Relaxed structures from a DFT study of gaseous IrCp(N2); name: (cyclopentadienyl)(dinitrogen)iridium

They can include metastable forms and fragments. An ion may have rearranged or come apart. Learned potentials proposed many of the starting structures.

The neutral form of IrCp(N2) (5 C, 5 H, 1 Ir and 2 N atoms, triplet), relaxed in ωB97X-D3(BJ):
13
pbc="F F F"
Ir -1.037 -0.443 -0.276
C 0.34 -0.699 1.39
C 1.05 -1.041 0.188
C 1.14 0.134 -0.621
C 0.496 1.205 0.075
C 0.005 0.696 1.318
H 0.15 -1.362 2.233
H 1.462 -2.019 -0.057
H 1.613 0.2 -1.6
H 0.393 2.229 -0.28
H -0.516 1.271 2.083
N -2.223 -0.173 -1.789
N -2.874 0.003 -2.663

The cation of IrCp(N2) (5 C, 5 H, 1 Ir and 2 N atoms, charge +1, doublet), relaxed in ωB97X-D3(BJ):
13
pbc="F F F"
Ir -0.993 -0.477 -0.195
C 0.434 -0.674 1.421
C 1.113 -1.039 0.208
C 1.005 0.07 -0.679
C 0.338 1.162 0.04
C 0.049 0.709 1.36
H 0.289 -1.329 2.281
H 1.554 -2.01 -0.019
H 1.391 0.123 -1.698
H 0.148 2.16 -0.357
H -0.446 1.278 2.147
N -2.137 -0.095 -1.813
N -2.746 0.124 -2.696

The anion of IrCp(N2) (5 C, 5 H, 1 Ir and 2 N atoms, charge -1, doublet), relaxed in ωB97X-D3(BJ):
13
pbc="F F F"
Ir -1.054 -0.32 -0.385
C 0.316 -0.673 1.355
C 1.047 -1.069 0.184
C 1.182 0.092 -0.636
C 0.591 1.208 0.056
C 0.086 0.744 1.307
H 0.051 -1.328 2.186
H 1.418 -2.068 -0.039
H 1.68 0.137 -1.606
H 0.567 2.237 -0.304
H -0.391 1.348 2.079
N -2.348 -0.19 -1.702
N -3.145 -0.118 -2.497
